Relaxed structures from a DFT study of SiF4 adsorbed on α-cristobalite SiO2(101) with 4.9 Si-CH3 per nm²

They can include metastable forms and reference structures, such as a clean host or a free molecule. Learned potentials proposed many of the starting structures, and made any amorphous part.

A slab (C8F4H32O56Si33), relaxed in r2SCAN+rVV10 with the first 40 atoms held:
133
Lattice="12.8567 0 0 -2.0524 12.6918 0 0 0 26" pbc="T T F"
H 7.08 2.814 5
H 3.353 5.987 5
H -0.375 9.16 5
H 8.755 12.333 5
H 1.73 0.184 5.474
H 10.859 3.357 5.474
H 7.132 6.53 5.474
H 3.405 9.703 5.474
O 5.86 1.102 6.332
O 2.133 4.275 6.332
O 11.262 7.448 6.332
O 7.535 10.621 6.332
Si 6.589 2.542 6.355
Si 2.862 5.715 6.355
Si -0.866 8.888 6.355
Si 8.264 12.061 6.355
Si 2.254 0.294 6.843
O 9.267 0.518 6.773
Si 11.383 3.467 6.843
O 5.539 3.691 6.773
Si 7.656 6.64 6.843
O 1.812 6.864 6.773
Si 3.929 9.813 6.843
O 10.941 10.037 6.773
O 0 2.816 6.898
O 9.129 5.989 6.898
O 5.402 9.162 6.898
O 1.675 12.335 6.898
Si 5.232 0.017 7.345
O 2.383 1.84 7.29
Si 1.505 3.19 7.345
O 11.512 5.013 7.29
Si 10.634 6.363 7.345
O 7.785 8.186 7.29
Si 6.907 9.536 7.345
O 4.058 11.358 7.29
O 7.806 2.577 7.414
O 4.078 5.75 7.414
O 0.351 8.923 7.414
O 9.48 12.096 7.414
Si 9.103 1.72 7.842
Si 5.375 4.893 7.84
Si 1.649 8.066 7.843
Si 10.777 11.239 7.841
O 10.408 2.672 7.865
O 6.681 5.845 7.865
O 2.954 9.019 7.865
O -0.774 12.191 7.865
O 5.269 0.63 8.843
O 1.551 3.804 8.842
O 10.673 6.979 8.841
O 6.954 10.161 8.838
O 8.89 1.123 9.323
O 5.158 4.293 9.319
O 1.449 7.47 9.328
O 10.565 10.638 9.32
Si 4.736 0.365 10.343
Si 1.013 3.534 10.338
Si 10.137 6.707 10.338
O 5.654 8.456 10.329
Si 6.411 9.882 10.33
O 0.259 2.108 10.365
O 9.388 5.279 10.365
O 1.928 11.631 10.375
O 11.001 0.592 10.825
Si 9.538 1.272 10.793
O 3.709 1.536 10.767
O 7.272 3.761 10.817
Si 5.811 4.447 10.786
O -0.024 4.701 10.751
Si 2.086 7.622 10.803
O 9.103 7.87 10.765
O -0.183 10.107 10.828
Si -1.645 10.789 10.791
O 5.378 11.043 10.763
O 3.551 6.945 10.861
O 9.688 2.823 11.232
O 5.974 6.001 11.209
O 2.234 9.173 11.242
O -1.49 12.341 11.222
Si 12.492 0.979 11.348
Si 8.758 4.152 11.347
Si 5.055 7.336 11.337
O 5.952 0.396 11.412
O 2.22 3.57 11.417
O 11.352 6.743 11.409
O 7.616 9.903 11.413
Si 1.303 10.503 11.359
O 8.568 0.518 11.84
O 4.84 3.708 11.84
Si -0.189 5.893 11.842
O 1.11 6.864 11.842
O 10.235 10.043 11.836
Si 3.543 2.732 11.857
Si 8.94 9.066 11.852
Si 5.215 12.24 11.852
C 12.415 1.544 13.102
C 8.663 4.729 13.098
C 5.06 7.939 13.085
C 1.215 11.075 13.11
H 11.601 2.262 13.223
H 7.823 5.418 13.208
H 0.391 11.783 13.221
H 4.131 8.472 13.301
H 5.883 8.627 13.28
H 0.479 2.025 13.432
H 9.563 5.251 13.424
H 2.128 11.572 13.439
C 3.379 2.089 13.575
H 11.632 4.552 13.633
C -0.378 5.233 13.551
C 8.774 8.433 13.573
C 5.037 11.602 13.57
H 2.587 1.347 13.668
H 7.966 7.709 13.675
H 4.252 10.85 13.653
H 12.215 0.698 13.763
H 8.494 3.884 13.768
H 0.516 4.674 13.836
H 5.157 7.101 13.779
H 1.026 10.23 13.775
H 4.316 1.618 13.88
H 9.704 7.945 13.875
H 5.975 11.147 13.895
F 2.996 5.594 14.138
H 3.17 2.905 14.27
H -0.526 6.04 14.272
H 8.587 9.254 14.268
H 4.805 12.417 14.26
F 1.916 7.857 14.694
Si 2.574 6.57 15.279
F 3.832 6.966 16.113
F 1.556 5.852 16.221

A slab (C8F4H32O56Si33), relaxed in r2SCAN+rVV10 with the first 40 atoms held:
133
Lattice="12.8567 0 0 -2.0524 12.6918 0 0 0 26" pbc="T T F"
H 7.08 2.814 5
H 3.353 5.987 5
H -0.375 9.16 5
H 8.755 12.333 5
H 1.73 0.184 5.474
H 10.859 3.357 5.474
H 7.132 6.53 5.474
H 3.405 9.703 5.474
O 5.86 1.102 6.332
O 2.133 4.275 6.332
O 11.262 7.448 6.332
O 7.535 10.621 6.332
Si 6.589 2.542 6.355
Si 2.862 5.715 6.355
Si -0.866 8.888 6.355
Si 8.264 12.061 6.355
Si 2.254 0.294 6.843
O 9.267 0.518 6.773
Si 11.383 3.467 6.843
O 5.539 3.691 6.773
Si 7.656 6.64 6.843
O 1.812 6.864 6.773
Si 3.929 9.813 6.843
O 10.941 10.037 6.773
O 0 2.816 6.898
O 9.129 5.989 6.898
O 5.402 9.162 6.898
O 1.675 12.335 6.898
Si 5.232 0.017 7.345
O 2.383 1.84 7.29
Si 1.505 3.19 7.345
O 11.512 5.013 7.29
Si 10.634 6.363 7.345
O 7.785 8.186 7.29
Si 6.907 9.536 7.345
O 4.058 11.358 7.29
O 7.806 2.577 7.414
O 4.078 5.75 7.414
O 0.351 8.923 7.414
O 9.48 12.096 7.414
Si 9.103 1.72 7.841
Si 5.376 4.893 7.841
Si 1.648 8.065 7.842
Si 10.779 11.239 7.842
O 10.408 2.672 7.865
O 6.681 5.845 7.865
O 2.954 9.018 7.865
O -0.774 12.193 7.864
O 5.276 0.649 8.835
O 1.55 3.8 8.842
O 10.673 6.98 8.84
O 6.947 10.149 8.844
O 8.889 1.121 9.321
O 5.163 4.297 9.323
O 1.433 7.471 9.325
O 10.582 10.639 9.324
Si 4.734 0.37 10.328
Si 1.008 3.548 10.339
Si 10.135 6.719 10.338
Si 6.409 9.882 10.341
O 1.93 11.632 10.324
O 0.237 2.133 10.386
O 9.381 5.293 10.372
O 5.653 8.457 10.368
O -0.01 4.734 10.739
O 10.997 0.591 10.829
Si 9.535 1.275 10.791
O 3.698 1.527 10.767
O 7.273 3.769 10.829
Si 5.809 4.449 10.794
O 3.539 6.939 10.834
Si 2.079 7.627 10.796
O 9.108 7.89 10.757
Si -1.64 10.805 10.799
O 5.377 11.051 10.762
O -0.175 10.128 10.864
O 9.692 2.829 11.22
O 5.958 6 11.231
O 2.24 9.181 11.22
O -1.484 12.36 11.217
Si 1.327 10.52 11.34
O 5.942 0.395 11.406
Si 12.484 0.987 11.357
O 2.22 3.577 11.412
Si 8.763 4.157 11.351
O 11.347 6.754 11.411
Si 5.03 7.33 11.355
O 7.618 9.917 11.419
O 8.559 0.531 11.839
O 4.838 3.695 11.84
Si -0.19 5.911 11.843
O 10.233 10.066 11.841
Si 3.536 2.728 11.853
O 1.103 6.892 11.853
Si 8.944 9.08 11.853
Si 5.21 12.247 11.85
C 12.401 1.519 13.123
C 8.69 4.716 13.107
C 4.95 7.906 13.105
C 1.359 11.135 13.089
H 7.893 5.453 13.225
H 4.144 8.635 13.213
H 1.962 12.038 13.189
H 11.525 2.152 13.279
H 0.425 2.079 13.439
H 9.621 5.172 13.445
H 5.875 8.379 13.437
H 0.354 11.367 13.449
H 11.797 4.355 13.528
C -0.39 5.216 13.538
C 3.347 2.102 13.575
C 8.787 8.431 13.568
C 5.026 11.618 13.57
H 2.574 1.338 13.656
H 7.967 7.72 13.673
H 1.801 10.388 13.749
H 4.188 10.93 13.67
H 12.299 0.646 13.771
H 8.465 3.872 13.762
H 4.732 7.069 13.772
H 9.712 7.921 13.847
H 4.289 1.67 13.921
H 0.574 4.882 13.93
H 5.934 11.092 13.873
F -0.553 8.652 14.034
H -0.809 5.944 14.234
H 3.092 2.922 14.251
H 8.626 9.247 14.276
H 4.871 12.446 14.265
F 1.803 8.094 14.872
Si 0.356 8.502 15.292
F 0.401 9.852 16.071
F -0.237 7.403 16.229
